Relaxed crystal structures

CuVF6 (P4/mmm), relaxed in r2SCAN+U:
{"group": "P4/mmm", "cell": {"a": 3.791, "c": 8.451}, "sites": [["Cu", "1a", 0, 0, 0], ["V", "1b", 0, 0, 0.5], ["F", "2f", 0, 0.5, 0], ["F", "2e", 0, 0.5, 0.5], ["F", "2g", 0, 0, 0.2941]]}

TlVF3 (P63/mmc), relaxed in r2SCAN+U:
{"group": "P6_3/mmc", "cell": {"a": 5.908, "c": 5.427}, "sites": [["Tl", "2d", "1/3", "2/3", 0.75], ["V", "2a", 0, 0, 0], ["F", "6h", 0.1534, 0.3068, 0.25]]}
